Relaxed surfaces of Mg2Si5As8 (P-4)

Miller indices refer to the conventional cell with roughly a = 5.8 Å, c = 10.7 Å. A slab's termination, or an adsorbate's site, needn't be the most stable one. Unless it was free, the lattice is the bulk crystal's, which may come from another functional.

A (112) slab (32 As, 8 Mg and 20 Si atoms), relaxed in r2SCAN with the first 20 atoms held:
60
Lattice="8.0145 0 0 0 13.3577 0 0 0 27.6739" pbc="T T F"
Si 0 1.87 11.401
Si 4.007 1.87 11.401
Si 4.007 8.549 11.401
Si 2.004 5.326 11.488
Mg 6.011 5.479 11.603
As 7.823 8.291 13.572
As 1.99 11.765 13.726
As 4.076 1.776 13.817
As 7.945 1.76 13.839
As 2.115 5.383 13.795
As 4.199 8.157 13.75
As 6.025 11.682 13.837
As 5.899 5.153 14.102
Mg 2.004 9.215 14.404
Si 6.011 9.368 14.519
Si 0 6.145 14.606
Si 0 12.824 14.606
Si 4.007 12.824 14.606
Si 6.011 2.921 14.693
Mg 2.004 3.075 14.809
As 1.909 3.347 7.03
As 4.149 12.994 7.137
As 4.052 6.159 7.152
As 7.889 12.97 7.176
As 5.948 2.905 7.281
As 7.72 6.227 7.327
Mg 2.069 0.967 7.886
Si 5.974 0.683 8.193
Si 3.909 4.042 8.169
Si 7.955 4.066 8.182
As 3.199 10.932 8.171
Si 5.805 6.855 8.448
Mg 1.947 6.974 8.377
Si 0.922 11.633 8.661
As 6.1 7.922 10.424
As 2.02 0.805 10.607
As 6.016 0.838 10.587
As 0.05 4.141 10.62
As 3.937 4.127 10.624
As 0.277 10.526 10.557
As 3.869 10.832 10.554
As 1.909 7.59 10.826
Mg 6.174 11.735 11.258
Si 1.952 11.913 11.392
Mg 5.822 6.368 16.657
As 5.953 9.126 16.836
As 0.315 5.677 16.893
As 0.089 12.679 16.919
As 3.936 12.653 16.899
As 5.933 2.876 17.089
Si 2.111 7.054 17.296
Si 3.71 3.599 17.379
As 2.037 9.377 17.386
As 1.749 2.477 17.509
Si 4.288 10.471 17.836
Mg 5.99 0.316 18.042
Si 7.525 10.539 17.967
Si 2.045 0.154 18.06
As 3.836 5.792 18.168
As 5.811 11.237 19.534

A (112) slab (32 As, 8 Mg and 20 Si atoms), relaxed in r2SCAN with the first 22 atoms held:
60
Lattice="8.0145 0 0 0 13.3577 0 0 0 27.0281" pbc="T T F"
As 3.815 5.886 12.335
As 0.192 5.752 12.513
As 5.997 9.361 12.489
As 6.122 2.979 12.559
As 2.018 9.278 12.6
As 0.069 12.73 12.58
As 3.938 12.713 12.603
As 1.892 2.749 12.865
Mg 6.011 6.81 13.167
Si 2.004 6.964 13.282
Si 4.007 3.741 13.369
Si 0 10.419 13.369
Si 4.007 10.419 13.369
Si 2.004 0.517 13.456
Mg 6.011 0.671 13.572
As 7.823 3.482 15.541
As 4.199 3.348 15.719
As 1.99 6.957 15.695
As 2.115 0.575 15.764
As 6.025 6.874 15.806
As 4.076 10.326 15.786
As 7.945 10.309 15.808
Mg 5.934 6.668 8.452
As 7.195 4.565 8.987
As 2.117 11.991 9.002
As 4.32 1.621 9.152
As 3.994 8.163 9.183
As 7.882 8.293 9.161
As 6.028 11.578 9.239
As 7.969 1.43 9.322
Mg 1.976 9.633 9.924
As 3.001 5.927 10.008
Si 5.965 9.35 10.121
Si 0.106 12.653 10.149
Si 4.065 12.841 10.135
Si 6.198 2.658 10.224
Mg 2.146 2.342 10.324
Si 0.398 6.192 10.263
As 5.871 0.279 16.142
Si 0.018 1.294 16.466
Mg 2.002 4.397 16.467
Si 6.01 4.554 16.521
Si 0.017 8.005 16.573
Si 3.912 8.12 16.642
Si 6.019 11.35 16.734
Mg 1.891 11.681 17.034
Mg 5.953 1.513 18.557
As 0.385 0.487 18.727
Si 2.827 8.347 18.813
As 6.218 4.165 18.871
As 0.482 7.65 18.88
As 6.052 10.643 18.932
As 2.176 4.035 19.098
Si 2.248 1.68 19.209
Si 4.068 11.716 19.321
As 2.14 10.542 19.489
Si 4.198 5.186 19.577
Si 0.167 5.433 19.934
As 4.069 0.592 20.079
As 4.511 7.318 20.097

A (110) slab (24 As, 6 Mg and 15 Si atoms), relaxed in r2SCAN with the first 15 atoms held:
45
Lattice="8.0145 0 0 0 10.6863 0 0 0 24.6414" pbc="T T F"
As 6.122 9.59 11.167
As 1.99 3.968 11.29
Si 4.007 0 11.359
As 6.025 3.968 11.428
Si 0 5.343 11.359
Si 4.007 5.343 11.359
As 1.892 9.59 11.551
As 7.823 1.096 13.251
As 0.069 6.718 13.349
Mg 2.004 2.335 13.363
Si 6.011 2.527 13.363
As 3.938 6.718 13.376
Si 2.004 8.16 13.363
Mg 6.011 8.352 13.363
As 4.199 1.096 13.474
As 6.081 4.373 6.767
As 1.961 4.069 7.235
As 6.969 8.939 7.247
Si 7.979 5.568 7.447
As 2.663 10.289 7.558
Si 4.148 4.828 7.977
Si 0.416 10.515 8.121
Mg 5.829 2.741 8.923
As 3.651 1.175 9.208
Si 1.831 2.736 9.23
Mg 2.145 8.362 9.325
As 4.186 6.707 9.388
Si 6.161 8.155 9.35
As 0.047 6.754 9.509
As 7.941 1.437 9.668
As 6.003 3.995 15.229
As 2.076 9.623 15.207
Si 0.04 5.329 15.34
Si 7.981 0.013 15.372
As 2.05 3.943 15.42
Si 4.017 5.371 15.365
As 5.844 9.635 15.742
Si 6.129 7.645 16.75
Mg 2.029 7.861 16.989
Si 2.09 2.315 17.218
Mg 5.932 2.406 17.315
As 7.944 6.36 17.425
As 4.213 6.476 17.397
As 0.147 1.081 17.486
As 3.775 1.555 18.34
